Relaxed surfaces of BaYCa5Bi2AlO6 (Cmcm)

Miller indices refer to the conventional cell with roughly a = 7.0 Å, b = 27.6 Å, c = 7.0 Å. A slab's termination, or an adsorbate's site, needn't be the most stable one. Unless it was free, the lattice is the bulk crystal's, which may come from another functional.

A (311) slab (10 Al, 10 Ba, 20 Bi, 50 Ca, 60 O and 10 Y atoms), relaxed in r2SCAN with the first 60 atoms held:
160
Lattice="15.9786 0 0 5.3341 19.3027 0 0 0 26.7984" pbc="T T F"
O 2.084 6.812 11.355
O 17.202 14.639 11.35
O 11.751 15.917 11.445
Ca 4.185 1.731 11.513
O 4.727 3.984 11.515
Ba 14.822 5.025 11.648
Ca 9.8 14.842 11.621
O 3.813 10.019 11.774
Bi 11.817 3.367 11.919
Bi 6.619 13.088 11.908
O 12.644 18.664 11.939
Ca 7.164 7.213 12.036
Ca 17.929 16.688 12.153
Al 7.613 1.049 12.299
Al 18.264 10.698 12.3
Ca 13.282 14.362 12.446
Ca 2.734 4.533 12.563
Bi 14.06 8.379 12.679
O 18.567 12.385 12.66
Bi 8.613 17.962 12.691
O 6.086 1.727 12.825
Ba 11.054 6.722 12.951
Ca 5.432 16.208 12.978
O 5.172 7.762 13.084
Ca 5.714 10.015 13.086
O 7.814 4.935 13.244
O 19.46 15.132 13.154
O 14.009 16.411 13.248
Ca 11.005 0.456 13.303
Y 5.887 3.872 13.418
Y 16.949 13.748 13.381
Ca 11.832 17.164 13.495
O 8.828 1.209 13.55
O 3.377 2.488 13.644
O 15.023 12.685 13.555
Ca 17.123 7.605 13.713
O 17.665 9.858 13.714
Ca 1.426 1.412 13.82
Ba 11.782 10.898 13.848
O 16.751 15.893 13.974
O 4.27 5.235 14.138
Bi 8.776 9.24 14.119
Bi 19.558 18.961 14.108
Ca 4.124 13.086 14.236
Ca 9.555 3.258 14.353
Al 4.573 6.922 14.499
Al 15.224 16.571 14.499
Ca 4.908 0.932 14.646
Ca 15.673 10.407 14.762
Bi 16.217 4.532 14.89
Bi 11.02 14.253 14.879
O 15.526 18.258 14.86
O 3.046 7.601 15.024
Ca 13.036 2.778 15.178
Ba 8.014 12.595 15.151
O 18.11 13.636 15.284
Ca 18.652 15.889 15.285
O 11.086 1.703 15.354
O 5.635 2.981 15.448
O 4.774 10.808 15.443
O 16.441 10.956 7.899
Ca 17.33 16.454 8.106
Al 14.318 18.205 8.13
O 8.72 0.611 8.197
Ca 14.374 11.718 8.272
Bi 14.667 6.234 8.376
Bi 9.46 15.131 8.401
Ca 3.69 2.671 8.481
Ba 5.858 14.009 8.589
O 16.814 14.502 8.62
Ca 11.472 4.884 8.856
Y 7.094 1.863 8.993
O 9.859 3.481 9.001
O 3.791 4.751 8.955
Ca 6.41 7.956 9.02
Y 17.502 12.22 9.108
O 4.369 8.72 9.169
Ca 16.203 9.135 9.18
O 13.131 17.517 9.238
O 6.544 3.905 9.301
O 3.736 12.609 9.266
O 5.109 1.058 9.386
Ca 1.77 5.629 9.375
Ca 12.552 15.31 9.358
Ba 7.361 18.149 9.514
O 14.232 10.087 9.607
Bi 11.069 12.469 9.631
Bi 20.134 16.907 9.558
Ca 10.189 1.518 9.748
Ca 12.791 8.511 9.662
Bi 9.658 7.412 9.764
Al 5.205 4.81 10.017
Ca 4.84 10.735 9.972
O 15.424 12.745 10.002
Al 15.922 14.408 10.145
Bi 1.174 2.367 10.335
Ca 11.149 17.984 10.34
Ca 8.552 4.299 10.542
O 5.7 6.435 10.471
O 14.489 15.282 10.575
Ba 14.132 0.816 10.847
O 8.174 1.889 10.843
O 17.201 10.662 10.841
O 6.606 9.3 10.894
Ca 8.568 10.319 10.982
Y 3.981 7.878 11.111
Ca 19.437 13.94 11.17
Y 14.334 17.372 11.285
Ca 15.035 11.145 11.445
O 16.23 18.357 11.462
O 11.941 18.566 15.337
Ca 7.802 6.475 15.353
Y 8.503 0.248 15.513
Ca 3.4 3.68 15.629
Y 2.877 9.742 15.687
Ca 14.268 7.301 15.816
O 16.23 8.32 15.905
O 5.636 6.958 15.957
O 14.663 15.731 15.956
Ba 8.704 16.804 15.951
O 8.348 2.338 16.223
O 17.137 11.185 16.328
Ca 14.284 13.321 16.256
Bi 5.685 15.253 16.463
Ca 17.022 18.939 16.459
Al 6.915 3.212 16.654
O 7.413 4.875 16.796
Ca 2.019 6.885 16.826
Al 17.632 12.81 16.781
Bi 13.178 10.208 17.034
Ca 10.046 9.109 17.136
Ca 12.647 16.102 17.051
Bi 2.702 0.713 17.24
Bi 11.768 5.151 17.167
O 8.605 7.533 17.192
Ba 20.81 18.773 17.284
Ca 10.285 2.31 17.44
Ca 5.088 11.991 17.423
O 17.728 16.562 17.412
O 3.122 5.011 17.533
O 16.293 13.715 17.498
O 9.706 0.102 17.56
Ca 6.634 8.485 17.619
O 2.489 8.9 17.629
Y 5.334 5.4 17.69
Ca 16.427 9.664 17.779
O 19.046 12.869 17.843
O 12.978 14.139 17.797
Y 15.743 15.757 17.805
Ca 11.365 12.736 17.942
O 6.023 3.118 18.179
Ba 1 3.611 18.21
Ca 19.146 14.949 18.318
Bi 13.376 2.489 18.398
Bi 8.169 11.386 18.422
Ca 8.463 5.902 18.526
O 14.117 17.009 18.602
Ca 5.507 1.166 18.693
Al 13.853 18.718 18.668
O 6.396 6.664 18.899

A (112) slab (8 Al, 8 Ba, 16 Bi, 40 Ca, 48 O and 8 Y atoms), relaxed in r2SCAN with the first 50 atoms held:
128
Lattice="14.3784 0 0 -3.3874 15.2291 0 0 0 28.5512" pbc="T T F"
Al 6.763 2.302 11.951
Y 5.298 9.967 11.978
O 3.211 13.344 12.137
O 8.087 10.588 12.297
Ca 1.302 14.628 12.328
O 5.413 3.293 12.462
Bi 11.579 3.373 12.503
Ca 2.995 6.941 12.469
Ca 10.255 11.07 12.545
Ca 0.736 4.159 12.908
Bi -0.588 11.856 12.95
Ca 7.996 8.288 12.983
O 5.578 11.936 12.991
Ca 9.689 0.601 13.125
O 2.903 4.641 13.156
O 7.78 1.885 13.316
Y 5.693 5.262 13.475
Al 4.228 12.927 13.501
O 7.834 5.738 13.72
O 6.086 9.19 13.918
Ca 3.799 2.562 13.955
Bi 8.9 13.966 14.036
Ba 11.436 6.539 14.133
Ca 2.105 10.103 14.097
O 4.894 14.367 14.243
O 4.404 6.881 14.309
Ba -2.138 14.709 14.419
Bi 0.398 7.282 14.515
Ca 7.192 11.146 14.454
Ca 8.885 3.458 14.596
O 3.211 12.059 14.633
O 4.85 0.281 14.831
Al 5.069 8.321 15.05
Y 6.991 0.758 15.076
O 4.905 4.134 15.235
O 9.781 1.378 15.395
Ca 2.995 5.419 15.426
Ca 11.949 1.86 15.644
O 3.719 9.313 15.56
Bi 9.885 9.393 15.601
Ca 1.302 12.961 15.568
Bi 1.106 2.647 16.048
Ca -0.958 10.179 16.006
O 7.272 2.726 16.089
Ca 6.302 14.308 16.082
Ca 7.996 6.62 16.224
O 1.21 10.661 16.254
O 6.086 7.905 16.414
Al 5.922 3.718 16.6
Y 4 11.282 16.574
Ba 11.503 10.146 7.843
Ca 2.068 13.304 8.073
Bi 0.315 10.662 8.243
Ca 3.497 7.588 8.46
O 4.428 9.509 8.461
O 3.098 15.211 8.496
Ca 9.259 6.255 8.681
O 5.34 6.306 8.808
Y 6.411 4.283 9.066
Al 4.744 11.03 9.073
O 4.808 3.167 9.327
O 10.141 4.414 9.274
O 3.719 12.385 9.285
Ca 4.734 0.959 9.492
Bi 9.923 12.58 9.493
Bi 1.031 5.78 9.886
Ca 9.626 2.258 10.031
Ca 12.216 5.07 9.959
O 7.582 5.947 10.059
Ca 8.015 9.975 10.114
Ca -1.029 13.199 10.087
O 1.108 13.838 10.079
O 6.074 11.187 10.158
Al 6.068 6.861 10.339
Y 4.012 14.51 10.314
O 7.689 3.186 10.683
Bi 10.675 7.984 10.758
O 9.413 0.029 10.858
Ca 2.124 11.695 10.934
Ba 13.179 0.425 11.022
Ca 3.613 4.075 10.978
O 6.58 8.393 10.994
Ba -0.251 8.743 11.142
O 6.123 0.818 11.285
Bi 2.03 1.192 11.51
O 4.998 6.089 11.515
Ca 7.138 12.781 11.463
Ca 8.864 5.027 11.581
O 3.149 9.701 12.022
O 6.148 11.548 16.53
Ca 3.821 0.993 16.97
Bi 10.654 4.828 17.041
O 4.3 15.16 17.036
Ca 2.159 8.467 17.089
O 6.562 5.202 17.266
Ba 9.548 12.506 17.409
Ba -0.494 5.595 17.529
Ca 9.072 1.944 17.573
Ca 7.173 9.554 17.618
O 2.717 12.855 17.557
O 3.272 5.991 17.693
Bi -1.377 13.265 17.793
O 4.995 2.833 17.868
Y 5.285 6.739 18.237
Al 3.229 14.388 18.212
O 3.223 10.062 18.393
Ca 1.282 11.274 18.437
O 5.102 0.073 18.492
Ca 3.058 3.762 18.52
O 8.189 7.411 18.472
Ca 10.326 8.05 18.464
Ca 0.469 0.949 18.592
Bi 11.653 0.239 18.665
Ca 7.95 5.061 19.06
Bi -0.626 8.669 19.058
O 7.876 2.853 19.224
O 2.544 1.606 19.277
O 5.579 8.863 19.266
Y 6.274 1.737 19.486
Al 4.553 10.219 19.478
O 3.958 14.942 19.743
Ca 0.038 14.994 19.87
O 6.199 6.038 20.055
O 4.869 11.739 20.091
Ca 5.8 13.661 20.091
Bi 8.982 10.587 20.309
Ca 7.229 7.945 20.478
Ba -2.206 11.103 20.708

A (130) slab (4 Al, 4 Ba, 8 Bi, 20 Ca, 24 O and 4 Y atoms), relaxed in r2SCAN:
64
Lattice="6.9697 0 0 0 17.4399 0 0 0 26.5431" pbc="T T F"
O 1.742 2.685 8.115
O 1.742 16.242 8.489
Bi 1.742 12.074 8.938
Ca 5.227 11.711 9.018
Ca 0.065 14.924 9.02
Ca 3.42 14.924 9.02
Y 1.742 0.82 9.147
Bi 1.742 6.601 9.139
Ca 0.251 3.73 9.261
Ca 3.234 3.73 9.261
Al 5.227 0.645 9.426
O 5.227 16.395 9.388
O 3.822 1.513 9.706
O 6.633 1.513 9.706
Ba 5.227 7.238 9.687
O 5.227 13.59 10.025
O 1.742 3.206 11.012
Ba 1.742 9.324 11.143
O 0.338 15.208 11.284
O 3.146 15.208 11.284
O 1.742 0.336 11.399
Ca 3.499 12.969 11.734
Ca 6.956 12.969 11.734
Y 5.227 15.758 11.704
Bi 5.227 10.054 11.76
Al 1.742 16.091 11.853
Ca 0.122 1.851 11.988
Ca 3.363 1.851 11.988
Bi 5.227 4.635 11.999
Ca 1.742 5.085 12.221
O 5.227 13.937 12.928
O 5.227 0.115 12.986
O 1.742 12.452 13.557
O 1.742 16.07 13.615
Ca 5.227 7.482 14.322
Bi 1.742 7.933 14.544
Ca 3.607 10.717 14.555
Ca 6.848 10.717 14.555
Al 5.227 13.917 14.69
Bi 1.742 2.514 14.783
Y 1.742 14.249 14.839
Ca 0.014 17.039 14.809
Ca 3.471 17.039 14.809
O 5.227 12.231 15.144
O 3.823 14.8 15.259
O 6.631 14.8 15.259
Ba 5.227 3.244 15.4
O 5.227 9.361 15.531
O 1.742 16.418 16.518
O 0.337 11.055 16.837
O 3.148 11.055 16.837
Ba 1.742 5.33 16.856
Al 1.742 11.923 17.117
O 1.742 13.612 17.155
Ca 3.736 8.838 17.282
Ca 6.719 8.838 17.282
Bi 5.227 5.966 17.404
Y 5.227 11.747 17.396
Ca 1.742 0.856 17.525
Ca 3.55 15.083 17.523
Ca 6.905 15.083 17.523
Bi 5.227 0.493 17.605
O 5.227 13.765 18.054
O 5.227 9.882 18.428
